Relaxed structures from a DFT study of these cases:
- WCl5 adsorbed on amorphous Si3N4 with 4.3 NH2 and 4.3 NH per nm²
- the reaction N-H* + WCl5 → N-WCl4* + HCl on amorphous Si3N4 with 4.3 NH2 and 4.3 NH per nm²
- the reaction WCl5 → WCl5* (in which the surface's Si-N bond parts) on amorphous Si3N4 with 4.3 NH2 and 4.3 NH per nm²

They can include metastable forms and reference structures, such as a clean host or a free molecule. Learned potentials proposed many of the starting structures, and made any amorphous part.

A slab (Cl5H28N46Si31W, net moment 1 μB), relaxed in r2SCAN+rVV10 with the first 39 atoms held:
111
Lattice="10.7284 0 0 0.5929 10.8538 0 0 0 30" pbc="T T F"
H 2.188 4.547 6
H 5.754 2.33 6.18
H 10.494 4.26 6.169
H 3.997 7.335 6.398
H 6.981 8.052 6.418
H 3.483 2.948 6.589
H 6.258 10.457 6.727
H 5.228 4.858 6.786
Si 1.007 4.578 6.898
H 1.956 8.568 7.009
H 10.335 1.802 7.178
N 3.734 6.919 7.282
Si 5.192 1.868 7.478
N 3.711 2.662 7.536
N 8.811 6.255 7.483
H 2.967 10.382 7.474
N 5.474 0.144 7.553
H 8.732 0.884 7.606
H 11.187 8.916 7.608
N 0.959 6.191 7.706
Si 7.428 7.49 7.714
N 8.138 0.096 7.828
Si 4.791 5.75 7.882
Si 2.231 7.385 7.867
N 10.335 8.554 8.019
N 1.193 3.546 8.276
Si 10.277 6.88 8.401
N 3.258 10.443 8.433
Si 10.619 2.415 8.501
N 6.178 6.616 8.522
Si 6.696 0.455 8.708
N 6.376 2.136 8.84
Si 2.89 3.427 8.774
Si 9.291 9.658 8.783
Si 8.696 4.95 8.914
N 7.897 8.588 8.904
N 9.094 3.269 8.985
N 3.942 4.813 9.137
N 2.371 7.853 9.543
Si 2.249 0.791 9.619
N 0.527 1.13 9.572
Si 3.485 9.261 9.627
Si 7.493 3.033 9.842
N 9.805 5.95 9.785
N 7.272 4.744 9.885
N 3.076 2.251 9.986
N 4.981 8.636 9.996
Si 6.64 8.925 10.037
Si 6.431 6.206 10.219
N 7.11 10.534 10.346
N 9.656 10.483 10.334
Si 3.929 5.097 10.82
N 3.391 10.547 10.819
Si 10.51 0.284 10.928
Si 1.963 7.058 11.084
N 7.029 7.608 11.108
N 5.016 6.289 11.246
N 2.304 5.346 11.268
N 7.778 2.47 11.461
Si 10.02 5.752 11.454
Si 8.42 10.324 11.528
Si 3.654 2.455 11.606
N 4.646 3.79 11.58
Si 4.716 7.95 11.612
N 11.092 7.086 11.693
N 0.92 9.72 11.751
N 10.516 4.137 11.879
N 3.032 7.989 12.122
N 4.728 1.269 12.227
N 10.473 1.384 12.277
Si 9.412 2.789 12.304
Si 4.362 10.716 12.273
Si 1.453 4.284 12.398
Si 10.614 8.544 12.429
N 8.954 8.855 12.422
Si 6.438 1.774 12.542
H 5.109 3.993 12.463
N 8.69 6.017 12.492
N 2.231 2.721 12.556
Si 7.891 7.506 12.574
N 5.23 9.285 12.599
Si 2.183 9.355 12.839
N 7.35 0.375 12.889
Si 1.264 1.452 13.235
H 8.637 5.376 13.277
N 2.911 10.844 13.326
H 5.765 9.126 13.449
N 6.166 2.88 13.818
H 7.979 10.745 13.774
N 8.968 3.179 13.935
N 1.48 5.177 13.873
H 1.284 7.482 13.948
N 0.996 8.476 13.944
N 6.971 7.635 14.026
H 6.92 3.435 14.196
H 2.394 5.408 14.242
H 6.329 6.881 14.24
H 8.539 2.399 14.423
H 5.424 2.693 14.474
H 9.82 3.372 14.456
H 0.899 4.88 14.645
N 0.805 2.021 14.788
H 7.54 7.811 14.847
H 0.148 1.437 15.295
H 1.591 2.208 15.397
Cl 9.877 10.368 15.49
Cl 9.781 6.962 15.67
W 0.639 8.65 16.09
Cl 2.31 7.052 16.39
Cl 2.288 10.208 16.366
Cl 10.694 8.643 18.258

A slab (Cl5H28N46Si31W, net moment 1 μB), relaxed in r2SCAN+rVV10 with the first 39 atoms held:
111
Lattice="10.7284 0 0 0.5929 10.8538 0 0 0 30" pbc="T T F"
H 2.188 4.547 6
H 5.754 2.33 6.18
H 10.494 4.26 6.169
H 3.997 7.335 6.398
H 6.981 8.052 6.418
H 3.483 2.948 6.589
H 6.258 10.457 6.727
H 5.228 4.858 6.786
Si 1.007 4.578 6.898
H 1.956 8.568 7.009
H 10.335 1.802 7.178
N 3.734 6.919 7.282
Si 5.192 1.868 7.478
N 3.711 2.662 7.536
N 8.811 6.255 7.483
H 2.967 10.382 7.474
N 5.474 0.144 7.553
H 8.732 0.884 7.606
H 11.187 8.916 7.608
N 0.959 6.191 7.706
Si 7.428 7.49 7.714
N 8.138 0.096 7.828
Si 4.791 5.75 7.882
Si 2.231 7.385 7.867
N 10.335 8.554 8.019
N 1.193 3.546 8.276
Si 10.277 6.88 8.401
N 3.258 10.443 8.433
Si 10.619 2.415 8.501
N 6.178 6.616 8.522
Si 6.696 0.455 8.708
N 6.376 2.136 8.84
Si 2.89 3.427 8.774
Si 9.291 9.658 8.783
Si 8.696 4.95 8.914
N 7.897 8.588 8.904
N 9.094 3.269 8.985
N 3.942 4.813 9.137
N 2.371 7.853 9.543
Si 2.213 0.791 9.617
N 0.502 1.106 9.606
Si 3.473 9.262 9.62
Si 7.501 3.035 9.832
N 9.805 5.953 9.777
N 7.267 4.743 9.877
N 3.053 2.252 9.99
N 4.98 8.68 10
Si 6.646 8.925 10.031
Si 6.413 6.198 10.209
N 7.15 10.532 10.332
N 9.737 10.38 10.389
Si 3.904 5.129 10.815
N 3.316 10.53 10.822
Si 10.548 0.216 11.06
Si 1.94 7.117 11.107
N 6.996 7.595 11.089
N 4.992 6.313 11.226
N 2.291 5.405 11.286
N 7.814 2.478 11.443
Si 10.016 5.762 11.44
Si 8.426 10.298 11.534
Si 3.661 2.496 11.594
N 4.646 3.831 11.561
Si 4.724 7.97 11.609
N 11.07 7.114 11.694
N 10.527 4.148 11.852
N 4.774 1.305 12.137
N 3.029 8.032 12.122
N 0.832 9.69 12.238
Si 4.399 10.77 12.211
N 10.534 1.419 12.299
Si 9.445 2.8 12.288
Si 1.452 4.331 12.394
N 8.837 8.838 12.412
Si 6.473 1.796 12.509
H 5.102 4.027 12.45
N 8.674 6.008 12.47
N 2.262 2.799 12.579
Si 7.821 7.473 12.571
Si 10.468 8.427 12.619
N 5.234 9.324 12.584
N 7.37 0.398 12.868
Si 2.34 9.411 12.975
H 8.616 5.354 13.244
N 2.428 0.126 13.279
Si 1.325 1.508 13.257
H 5.67 9.161 13.485
N 6.179 2.904 13.781
H 8.002 10.788 13.765
N 8.995 3.186 13.919
N 1.39 5.192 13.908
N 6.879 7.5 14.007
H 2.229 5.712 14.144
H 6.95 3.421 14.182
H 6.358 6.665 14.245
H 10.989 6.799 14.171
N 10.562 7.755 14.262
H 8.606 2.392 14.421
H 5.45 2.69 14.444
H 9.823 3.448 14.447
H 1.149 4.623 14.712
N 0.881 2.006 14.84
H 7.361 7.825 14.84
Cl 2.428 8.736 15.036
H 0.184 1.426 15.296
Cl 9.887 10.452 15.29
H 1.67 2.098 15.469
W 10.676 8.357 16.061
Cl 0.703 6.301 16.815
Cl 8.62 7.952 16.974
Cl 0.976 9.47 17.807

A slab (Cl5H28N46Si31W, net moment 1 μB), relaxed in r2SCAN+rVV10 with the first 39 atoms held:
111
Lattice="10.7284 0 0 0.5929 10.8538 0 0 0 30" pbc="T T F"
H 2.188 4.547 6
H 5.754 2.33 6.18
H 10.494 4.26 6.169
H 3.997 7.335 6.398
H 6.981 8.052 6.418
H 3.483 2.948 6.589
H 6.258 10.457 6.727
H 5.228 4.858 6.786
Si 1.007 4.578 6.898
H 1.956 8.568 7.009
H 10.335 1.802 7.178
N 3.734 6.919 7.282
Si 5.192 1.868 7.478
N 3.711 2.662 7.536
N 8.811 6.255 7.483
H 2.967 10.382 7.474
N 5.474 0.144 7.553
H 8.732 0.884 7.606
H 11.187 8.916 7.608
N 0.959 6.191 7.706
Si 7.428 7.49 7.714
N 8.138 0.096 7.828
Si 4.791 5.75 7.882
Si 2.231 7.385 7.867
N 10.335 8.554 8.019
N 1.193 3.546 8.276
Si 10.277 6.88 8.401
N 3.258 10.443 8.433
Si 10.619 2.415 8.501
N 6.178 6.616 8.522
Si 6.696 0.455 8.708
N 6.376 2.136 8.84
Si 2.89 3.427 8.774
Si 9.291 9.658 8.783
Si 8.696 4.95 8.914
N 7.897 8.588 8.904
N 9.094 3.269 8.985
N 3.942 4.813 9.137
N 2.371 7.853 9.543
Si 2.235 0.79 9.609
N 0.522 1.13 9.558
Si 3.479 9.253 9.625
Si 7.559 2.984 9.844
N 9.779 5.972 9.789
N 7.269 4.72 9.907
N 3.055 2.251 10.019
N 4.975 8.642 10.042
Si 6.649 8.91 10.057
Si 6.434 6.191 10.21
N 9.617 10.538 10.315
N 7.058 10.546 10.352
Si 3.922 5.073 10.848
N 3.345 10.537 10.804
Si 10.51 0.247 10.893
Si 1.946 7.053 11.099
N 7.056 7.568 11.091
N 5.012 6.271 11.225
N 8.025 2.39 11.339
N 2.302 5.326 11.289
Si 10.006 5.752 11.441
H 5.552 3.606 11.499
Si 8.36 10.488 11.506
Si 4.669 7.913 11.629
N 0.922 9.645 11.596
Si 3.581 2.441 11.667
N 4.582 3.781 11.749
N 11.084 7.049 11.744
N 10.531 4.139 11.82
Si 9.482 2.742 12.09
N 2.994 7.965 12.165
N 4.533 1.18 12.339
N 10.506 1.331 12.274
Si 4.2 10.608 12.28
Si 1.429 4.287 12.432
Si 10.552 8.578 12.382
N 8.897 8.955 12.352
N 2.18 2.72 12.637
N 8.71 6.059 12.558
Si 7.893 7.57 12.564
N 5.204 9.248 12.626
Si 2.04 9.306 12.871
N 7.241 0.346 13.023
Si 1.239 1.39 13.271
Si 5.848 1.221 13.386
N 2.827 10.765 13.353
H 9.044 5.814 13.487
H 5.376 9.033 13.601
H 5.779 3.582 13.678
H 8.184 10.644 13.795
N 9.053 3.034 13.863
N 0.737 8.776 13.869
H 8.563 3.912 14.008
N 1.338 5.007 13.995
H 1.241 6.015 13.982
N 7.085 7.619 14.077
H 8.44 2.298 14.211
N 6.03 2.739 14.206
H 9.917 2.984 14.441
H 2.087 4.763 14.631
H 6.789 6.779 14.55
H 0.778 8.147 14.656
H 7.235 8.374 14.726
N 0.708 1.851 14.848
Cl 5.21 0.318 15.266
H 0.247 1.115 15.371
H 1.433 2.252 15.432
Cl 3.663 3.611 16.015
W 5.846 2.773 16.125
Cl 7.988 1.858 16.538
Cl 6.625 4.866 16.524
Cl 5.252 1.806 18.12

A slab (Cl5H28N46Si31W, net moment 1 μB), relaxed in r2SCAN+rVV10 with the first 39 atoms held:
111
Lattice="10.7284 0 0 0.5929 10.8538 0 0 0 30" pbc="T T F"
H 2.188 4.547 6
H 5.754 2.33 6.18
H 10.494 4.26 6.169
H 3.997 7.335 6.398
H 6.981 8.052 6.418
H 3.483 2.948 6.589
H 6.258 10.457 6.727
H 5.228 4.858 6.786
Si 1.007 4.578 6.898
H 1.956 8.568 7.009
H 10.335 1.802 7.178
N 3.734 6.919 7.282
Si 5.192 1.868 7.478
N 3.711 2.662 7.536
N 8.811 6.255 7.483
H 2.967 10.382 7.474
N 5.474 0.144 7.553
H 8.732 0.884 7.606
H 11.187 8.916 7.608
N 0.959 6.191 7.706
Si 7.428 7.49 7.714
N 8.138 0.096 7.828
Si 4.791 5.75 7.882
Si 2.231 7.385 7.867
N 10.335 8.554 8.019
N 1.193 3.546 8.276
Si 10.277 6.88 8.401
N 3.258 10.443 8.433
Si 10.619 2.415 8.501
N 6.178 6.616 8.522
Si 6.696 0.455 8.708
N 6.376 2.136 8.84
Si 2.89 3.427 8.774
Si 9.291 9.658 8.783
Si 8.696 4.95 8.914
N 7.897 8.588 8.904
N 9.094 3.269 8.985
N 3.942 4.813 9.137
N 2.371 7.853 9.543
Si 2.261 0.799 9.611
N 0.54 1.128 9.551
Si 3.474 9.264 9.645
Si 7.5 3.03 9.834
N 9.798 5.966 9.782
N 7.271 4.736 9.881
N 3.076 2.26 9.99
N 4.977 8.655 10.023
Si 6.647 8.909 10.044
Si 6.431 6.198 10.215
N 7.107 10.528 10.343
N 9.652 10.497 10.318
Si 3.915 5.101 10.824
N 3.398 10.579 10.843
Si 10.534 0.237 10.878
Si 1.949 7.067 11.106
N 7.053 7.578 11.083
N 5.011 6.285 11.229
N 2.287 5.344 11.28
Si 10.011 5.756 11.442
N 7.806 2.47 11.455
Si 8.42 10.337 11.515
Si 3.676 2.449 11.6
N 4.624 3.805 11.606
Si 4.705 7.929 11.62
N 0.99 9.68 11.637
N 10.511 4.121 11.799
N 11.092 7.061 11.763
N 3.036 7.973 12.143
N 4.772 1.274 12.184
N 10.489 1.352 12.233
Si 4.445 10.699 12.239
Si 9.435 2.778 12.267
Si 1.429 4.251 12.375
Si 10.61 8.587 12.433
N 8.931 8.866 12.373
H 5.101 4 12.486
N 8.683 6.002 12.488
Si 6.474 1.792 12.551
N 2.219 2.692 12.551
Si 7.891 7.504 12.57
N 5.298 9.255 12.577
N 7.42 0.414 12.898
Si 2.152 9.302 12.892
Si 1.277 1.384 13.111
H 8.641 5.374 13.282
N 2.985 10.822 13.381
H 5.44 9.109 13.569
H 7.855 10.702 13.721
N 6.215 2.942 13.787
N 9.119 3.175 13.924
N 0.813 8.834 13.877
N 1.328 4.785 14.017
H 7.016 3.452 14.132
N 7.087 7.509 14.07
H 1.009 5.734 14.171
H 9.884 3.68 14.36
H 8.757 2.462 14.543
H 5.565 2.691 14.521
H 6.664 6.685 14.466
H 2.15 4.615 14.586
H 0.861 8.296 14.727
H 6.992 8.306 14.679
N 0.936 1.434 14.858
H 0.065 0.954 15.082
Cl 4.984 0.055 15.19
H 0.915 2.365 15.269
Cl 3.476 8.716 15.433
W 2.607 0.229 15.757
Cl 3.274 2.507 15.876
Cl 1.221 10.415 16.857
Cl 3.423 0.053 17.906

A slab (Cl5H28N46Si31W, net moment 1 μB), relaxed in r2SCAN+rVV10 with the first 39 atoms held:
111
Lattice="10.7284 0 0 0.5929 10.8538 0 0 0 30" pbc="T T F"
H 2.188 4.547 6
H 5.754 2.33 6.18
H 10.494 4.26 6.169
H 3.997 7.335 6.398
H 6.981 8.052 6.418
H 3.483 2.948 6.589
H 6.258 10.457 6.727
H 5.228 4.858 6.786
Si 1.007 4.578 6.898
H 1.956 8.568 7.009
H 10.335 1.802 7.178
N 3.734 6.919 7.282
Si 5.192 1.868 7.478
N 3.711 2.662 7.536
N 8.811 6.255 7.483
H 2.967 10.382 7.474
N 5.474 0.144 7.553
H 8.732 0.884 7.606
H 11.187 8.916 7.608
N 0.959 6.191 7.706
Si 7.428 7.49 7.714
N 8.138 0.096 7.828
Si 4.791 5.75 7.882
Si 2.231 7.385 7.867
N 10.335 8.554 8.019
N 1.193 3.546 8.276
Si 10.277 6.88 8.401
N 3.258 10.443 8.433
Si 10.619 2.415 8.501
N 6.178 6.616 8.522
Si 6.696 0.455 8.708
N 6.376 2.136 8.84
Si 2.89 3.427 8.774
Si 9.291 9.658 8.783
Si 8.696 4.95 8.914
N 7.897 8.588 8.904
N 9.094 3.269 8.985
N 3.942 4.813 9.137
N 2.371 7.853 9.543
N 0.55 1.134 9.545
Si 2.275 0.798 9.611
Si 3.491 9.26 9.63
Si 7.499 3.034 9.816
N 9.791 5.965 9.792
N 7.271 4.74 9.888
N 3.084 2.269 10.001
N 4.985 8.629 10.002
Si 6.644 8.916 10.049
Si 6.42 6.204 10.218
N 7.105 10.536 10.345
N 9.643 10.535 10.312
Si 3.905 5.103 10.824
N 3.441 10.567 10.8
Si 10.545 0.244 10.872
Si 1.95 7.068 11.112
N 7.052 7.583 11.097
N 5.002 6.292 11.23
N 2.278 5.341 11.284
N 7.81 2.46 11.431
Si 9.999 5.761 11.456
Si 8.423 10.365 11.519
Si 3.642 2.467 11.63
Si 4.694 7.946 11.622
N 0.973 9.66 11.584
N 4.623 3.819 11.655
N 10.478 4.122 11.843
N 11.089 7.054 11.771
N 3.029 7.991 12.142
N 4.747 1.286 12.219
N 10.518 1.339 12.233
Si 9.462 2.725 12.193
Si 4.39 10.709 12.259
Si 1.419 4.265 12.418
Si 10.627 8.59 12.423
N 8.951 8.898 12.373
Si 6.435 1.804 12.511
N 8.676 6.029 12.527
N 2.214 2.719 12.584
H 4.781 4.144 12.61
Si 7.897 7.548 12.569
N 5.273 9.283 12.578
Si 2.143 9.361 12.831
N 7.369 0.432 12.912
Si 1.308 1.389 13.226
H 6.714 3.912 13.346
N 2.946 10.824 13.293
H 8.771 5.59 13.436
H 5.718 9.097 13.474
H 7.806 10.721 13.736
N 6.373 3.041 13.754
N 0.85 8.843 13.866
N 9.161 2.818 13.975
N 1.283 4.847 14.023
N 7.048 7.711 14.054
H 0.784 5.715 14.163
H 8.531 2.075 14.29
H 10.1 2.576 14.447
H 8.801 3.678 14.409
H 6.506 6.922 14.395
H 2.146 4.873 14.557
H 0.941 8.216 14.651
N 0.763 1.771 14.827
Cl 4.541 5.145 14.842
H 7.59 8.076 14.826
H 0.508 0.956 15.375
H 1.429 2.321 15.357
Cl 4.122 1.779 15.482
W 5.868 3.27 15.63
Cl 7.728 4.859 15.787
Cl 7.25 1.489 16.301
Cl 5.36 3.914 17.774

A slab (H28N46Si31), relaxed in r2SCAN+rVV10 with the first 39 atoms held:
105
Lattice="10.7284 0 0 0.5929 10.8538 0 0 0 30" pbc="T T F"
H 2.188 4.547 6
H 5.754 2.33 6.18
H 10.494 4.26 6.169
H 3.997 7.335 6.398
H 6.981 8.052 6.418
H 3.483 2.948 6.589
H 6.258 10.457 6.727
H 5.228 4.858 6.786
Si 1.007 4.578 6.898
H 1.956 8.568 7.009
H 10.335 1.802 7.178
N 3.734 6.919 7.282
Si 5.192 1.868 7.478
N 3.711 2.662 7.536
N 8.811 6.255 7.483
H 2.967 10.382 7.474
N 5.474 0.144 7.553
H 8.732 0.884 7.606
H 11.187 8.916 7.608
N 0.959 6.191 7.706
Si 7.428 7.49 7.714
N 8.138 0.096 7.828
Si 4.791 5.75 7.882
Si 2.231 7.385 7.867
N 10.335 8.554 8.019
N 1.193 3.546 8.276
Si 10.277 6.88 8.401
N 3.258 10.443 8.433
Si 10.619 2.415 8.501
N 6.178 6.616 8.522
Si 6.696 0.455 8.708
N 6.376 2.136 8.84
Si 2.89 3.427 8.774
Si 9.291 9.658 8.783
Si 8.696 4.95 8.914
N 7.897 8.588 8.904
N 9.094 3.269 8.985
N 3.942 4.813 9.137
N 2.371 7.853 9.543
Si 2.262 0.796 9.616
N 0.541 1.135 9.557
Si 3.484 9.262 9.63
Si 7.498 3.028 9.839
N 9.796 5.968 9.782
N 7.276 4.741 9.897
N 3.08 2.261 9.997
N 4.979 8.627 9.998
Si 6.638 8.919 10.039
Si 6.422 6.199 10.214
N 7.104 10.531 10.345
N 9.649 10.518 10.316
Si 3.922 5.09 10.826
N 3.424 10.561 10.811
Si 10.532 0.266 10.9
Si 1.965 7.063 11.103
N 7.031 7.591 11.1
N 5.012 6.282 11.247
N 2.298 5.337 11.283
Si 10.029 5.747 11.438
N 7.794 2.456 11.458
Si 8.428 10.336 11.509
Si 3.653 2.448 11.625
N 4.639 3.788 11.601
Si 4.703 7.944 11.613
N 0.964 9.676 11.614
N 10.509 4.113 11.789
N 11.107 7.048 11.755
N 3.036 7.986 12.143
N 4.739 1.269 12.251
N 10.5 1.358 12.263
Si 9.446 2.757 12.272
Si 4.374 10.706 12.27
Si 1.427 4.236 12.366
Si 10.637 8.57 12.423
N 8.959 8.858 12.373
Si 6.457 1.771 12.544
H 5.113 4.003 12.474
N 8.737 6.033 12.523
Si 7.915 7.512 12.543
N 2.217 2.701 12.576
N 5.26 9.277 12.587
Si 2.141 9.356 12.842
N 7.389 0.384 12.897
H 8.503 5.3 13.18
Si 1.28 1.389 13.266
N 2.94 10.816 13.327
H 5.766 9.12 13.451
H 7.899 10.684 13.736
N 6.23 2.895 13.82
N 9.086 3.185 13.923
N 0.861 8.789 13.873
N 1.303 4.843 13.997
N 7.022 7.628 14.032
H 0.944 5.789 14.057
H 7.067 3.317 14.208
H 6.38 6.87 14.232
H 9.849 3.744 14.297
H 8.981 2.378 14.529
H 5.522 2.685 14.507
H 2.17 4.8 14.519
H 0.967 8.12 14.62
H 7.61 7.767 14.845
N 0.856 1.667 14.906
H 0.786 2.627 15.211
H 1.41 1.131 15.558

A slab (Cl4H27N46Si31W, net moment 1 μB), relaxed in r2SCAN+rVV10 with the first 39 atoms held:
109
Lattice="10.7284 0 0 0.5929 10.8538 0 0 0 30" pbc="T T F"
H 2.188 4.547 6
H 5.754 2.33 6.18
H 10.494 4.261 6.169
H 3.997 7.335 6.398
H 6.981 8.052 6.417
H 3.483 2.948 6.589
H 6.258 10.457 6.727
H 5.228 4.859 6.786
Si 1.007 4.577 6.898
H 1.956 8.568 7.009
H 10.335 1.802 7.178
N 3.734 6.919 7.282
Si 5.192 1.868 7.478
N 3.711 2.662 7.536
N 8.811 6.255 7.483
H 2.967 10.382 7.474
N 5.474 0.144 7.553
H 8.732 0.884 7.606
H 11.187 8.916 7.608
N 0.959 6.191 7.706
Si 7.428 7.49 7.714
N 8.138 0.096 7.828
Si 4.791 5.75 7.882
Si 2.231 7.385 7.867
N 10.335 8.554 8.019
N 1.193 3.546 8.275
Si 10.277 6.88 8.401
N 3.258 10.443 8.433
Si 10.619 2.415 8.501
N 6.178 6.616 8.522
Si 6.697 0.455 8.707
N 6.376 2.136 8.839
Si 2.889 3.427 8.774
Si 9.291 9.658 8.783
Si 8.696 4.95 8.914
N 7.897 8.588 8.904
N 9.094 3.269 8.985
N 3.942 4.813 9.137
N 2.371 7.853 9.543
N 0.551 1.138 9.549
Si 2.274 0.799 9.612
Si 3.486 9.26 9.63
Si 7.496 3.037 9.819
N 9.794 5.962 9.793
N 7.273 4.742 9.889
N 3.083 2.27 10.002
N 4.982 8.632 9.999
Si 6.639 8.919 10.045
Si 6.42 6.204 10.22
N 7.109 10.536 10.343
N 9.65 10.541 10.305
Si 3.912 5.095 10.825
N 3.429 10.563 10.802
Si 10.547 0.25 10.876
Si 1.959 7.062 11.111
N 7.036 7.592 11.102
N 5.001 6.29 11.228
N 2.285 5.332 11.286
N 7.8 2.46 11.438
Si 10.003 5.761 11.461
Si 8.435 10.355 11.506
Si 3.648 2.465 11.631
N 4.648 3.803 11.631
Si 4.699 7.944 11.62
N 0.974 9.666 11.589
N 11.099 7.049 11.768
N 10.475 4.123 11.865
N 3.032 7.991 12.14
N 4.739 1.271 12.204
N 10.51 1.345 12.241
Si 9.45 2.728 12.205
N 8.964 8.89 12.35
Si 4.379 10.703 12.258
Si 1.426 4.264 12.426
Si 10.635 8.584 12.418
Si 6.43 1.769 12.486
N 8.684 6.045 12.523
N 2.22 2.716 12.587
H 4.937 4.121 12.554
Si 7.901 7.555 12.564
N 5.264 9.282 12.58
Si 2.145 9.36 12.834
N 7.382 0.416 12.901
Si 1.305 1.393 13.232
N 2.943 10.827 13.302
H 8.686 5.54 13.399
H 5.747 9.106 13.46
H 7.783 10.682 13.704
N 6.272 2.858 13.818
N 0.852 8.834 13.866
N 9.127 2.823 13.996
N 1.316 4.848 14.032
N 7.07 7.763 14.052
H 0.844 5.73 14.174
H 8.484 2.088 14.295
H 8.77 3.69 14.408
H 6.472 7.009 14.384
H 10.069 2.573 14.471
H 2.182 4.848 14.562
H 0.948 8.197 14.643
N 0.752 1.791 14.827
H 7.657 8.055 14.824
Cl 4.64 5.439 14.868
H 1.416 2.36 15.345
H 0.524 0.976 15.388
W 5.902 3.483 15.385
Cl 7.679 4.988 15.893
Cl 3.897 2.508 16.046
Cl 7.017 1.936 16.74

A slab (H28N46Si31), relaxed in r2SCAN+rVV10 with the first 39 atoms held:
105
Lattice="10.7284 0 0 0.5929 10.8538 0 0 0 30" pbc="T T F"
H 2.188 4.547 6
H 5.754 2.33 6.18
H 10.494 4.26 6.169
H 3.997 7.335 6.398
H 6.981 8.052 6.418
H 3.483 2.948 6.589
H 6.258 10.457 6.727
H 5.228 4.858 6.786
Si 1.007 4.578 6.898
H 1.956 8.568 7.009
H 10.335 1.802 7.178
N 3.734 6.919 7.282
Si 5.192 1.868 7.478
N 3.711 2.662 7.536
N 8.811 6.255 7.483
H 2.967 10.382 7.474
N 5.474 0.144 7.553
H 8.732 0.884 7.606
H 11.187 8.916 7.608
N 0.959 6.191 7.706
Si 7.428 7.49 7.714
N 8.138 0.096 7.828
Si 4.791 5.75 7.882
Si 2.231 7.385 7.867
N 10.335 8.554 8.019
N 1.193 3.546 8.276
Si 10.277 6.88 8.401
N 3.258 10.443 8.433
Si 10.619 2.415 8.501
N 6.178 6.616 8.522
Si 6.696 0.455 8.708
N 6.376 2.136 8.84
Si 2.89 3.427 8.774
Si 9.291 9.658 8.783
Si 8.696 4.95 8.914
N 7.897 8.588 8.904
N 9.094 3.269 8.985
N 3.942 4.813 9.137
N 2.371 7.853 9.543
Si 2.26 0.795 9.617
N 0.538 1.133 9.558
Si 3.486 9.26 9.628
Si 7.498 3.028 9.837
N 9.798 5.966 9.785
N 7.273 4.739 9.89
N 3.067 2.266 10.007
N 4.98 8.625 9.999
Si 6.639 8.916 10.039
Si 6.424 6.198 10.215
N 7.1 10.53 10.345
N 9.645 10.517 10.317
Si 3.917 5.095 10.823
N 3.429 10.558 10.805
Si 10.525 0.267 10.897
Si 1.964 7.065 11.1
N 7.038 7.587 11.096
N 5.013 6.282 11.248
N 2.293 5.342 11.271
Si 10.037 5.743 11.443
N 7.791 2.458 11.456
Si 8.423 10.338 11.511
Si 3.647 2.451 11.634
N 4.627 3.793 11.603
Si 4.701 7.942 11.613
N 0.965 9.68 11.612
N 10.528 4.11 11.798
N 11.111 7.051 11.762
N 3.035 7.986 12.146
N 4.741 1.271 12.245
N 10.483 1.356 12.267
Si 9.441 2.777 12.273
Si 4.383 10.704 12.258
Si 1.445 4.258 12.395
Si 10.637 8.574 12.422
N 8.958 8.862 12.376
Si 6.454 1.777 12.537
H 5.101 4.013 12.474
N 8.725 6.018 12.506
Si 7.92 7.504 12.539
N 2.223 2.702 12.614
N 5.268 9.275 12.582
Si 2.147 9.365 12.838
N 7.386 0.39 12.9
Si 1.265 1.387 13.241
H 8.604 5.332 13.242
N 2.952 10.826 13.312
H 5.755 9.113 13.457
H 7.84 10.666 13.717
N 6.212 2.893 13.814
N 9.046 3.229 13.906
N 0.862 8.809 13.875
N 1.396 4.96 13.972
H 1.422 5.968 14.022
N 7.033 7.623 14.033
H 6.989 3.429 14.174
H 6.404 6.856 14.239
H 9.887 3.573 14.365
H 8.699 2.458 14.467
H 5.466 2.737 14.473
H 0.955 8.144 14.628
H 1.989 4.548 14.675
H 7.626 7.77 14.84
N 0.758 1.738 14.851
H 10.691 1.186 15.145
H 1.494 1.602 15.533
